Relaxed structures: Pm-3m NbRh3(100) on Fd-3m Ge(100)

1 cell of NbRh3(100) on 1 of Ge(100), with [001] along [011]; the film is strained by +3.7% and +3.7% in the plane and −3.4% along its normal. The learned potential PET-MAD placed the film on the substrate, for up to three pairs of terminations. DFT then relaxed up to 6 Å on each side of the interface, with the rest of the substrate held and the rest of the film rigid, and the same atoms of each slab alone.

The interface (16 Ge, 2 H, 3 Nb and 9 Rh atoms), relaxed in r2SCAN+rVV10:
30
Lattice="4.0008 0 0 0 4.0008 0 0 0 46.08" pbc="T T F"
H 1.194 2.016 6.623
H 2.812 2.007 6.628
Ge 0.005 2.009 7.567
Ge 0.003 0.008 8.944
Ge 2.004 0.005 10.354
Ge 2.001 2.005 11.774
Ge 0 2 13.191
Ge 0 0 14.606
Ge 2 0 16.02
Ge 2 2 17.435
Ge 0 2 18.849
Ge 0 0 20.264
Ge 2 0 21.678
Ge 2 2 23.093
Ge 4 2 24.519
Ge 4 4 25.938
Ge 1.999 3.998 27.342
Ge 1.994 1.998 28.767
Rh 1.994 3.998 30.22
Rh 3.995 1.997 30.252
Nb 3.994 3.997 31.963
Rh 1.994 1.997 32.073
Rh 3.995 1.997 33.929
Rh 1.994 3.997 33.948
Nb 3.99 3.998 35.72
Rh 1.998 1.996 35.77
Rh 3.997 1.993 37.663
Rh 1.994 3.995 37.662
Nb 3.995 3.997 39.34
Rh 1.998 1.994 39.462

The strained slab of Pm-3m NbRh3(100) alone (3 Nb and 9 Rh atoms), relaxed in r2SCAN+rVV10:
12
Lattice="4.0008 0 0 0 4.0008 0 0 0 22.4" pbc="T T F"
Rh 3.988 1.991 6.61
Rh 1.987 3.991 6.61
Nb 3.987 3.991 8.245
Rh 1.987 1.99 8.351
Rh 3.988 1.991 10.249
Rh 1.986 3.991 10.249
Nb 3.983 3.992 12.019
Rh 1.99 1.99 12.068
Rh 3.99 1.987 13.962
Rh 1.987 3.989 13.96
Nb 3.987 3.99 15.639
Rh 1.991 1.987 15.761

The interface (16 Ge, 2 H, 3 Nb and 9 Rh atoms), relaxed in r2SCAN+rVV10:
30
Lattice="4.0008 0 0 0 4.0008 0 0 0 46.08" pbc="T T F"
H 1.194 2.016 6.568
H 2.812 2.007 6.573
Ge 0.005 2.009 7.512
Ge 0.003 0.008 8.89
Ge 2.004 0.005 10.299
Ge 2.001 2.005 11.72
Ge 0 2 13.137
Ge 0 0 14.551
Ge 2 0 15.966
Ge 2 2 17.38
Ge 0 2 18.795
Ge 0 0 20.209
Ge 2 0 21.624
Ge 2 2 23.038
Ge 4 1.996 24.456
Ge 3.997 3.995 25.874
Ge 1.996 3.991 27.275
Ge 1.992 1.99 28.705
Rh 3.991 1.989 30.335
Nb 1.99 3.989 30.508
Rh 1.99 1.989 32.191
Rh 3.99 3.988 32.198
Rh 3.99 1.988 34.104
Nb 1.99 3.989 34.143
Rh 1.99 1.988 35.93
Rh 3.989 3.989 35.929
Rh 3.99 1.987 37.803
Nb 1.993 3.99 37.871
Rh 1.991 1.989 39.526
Rh 3.993 3.985 39.526

The strained slab of Pm-3m NbRh3(100) alone (3 Nb and 9 Rh atoms), relaxed in r2SCAN+rVV10:
12
Lattice="4.0008 0 0 0 4.0008 0 0 0 22.4" pbc="T T F"
Rh 4 1.993 6.582
Nb 1.977 3.976 6.792
Rh 1.991 1.981 8.42
Rh 3.985 3.987 8.42
Rh 3.989 1.983 10.335
Nb 1.986 3.984 10.389
Rh 1.988 1.983 12.165
Rh 3.987 3.984 12.163
Rh 3.987 1.982 14.038
Nb 1.991 3.986 14.105
Rh 1.989 1.985 15.761
Rh 3.991 3.981 15.761
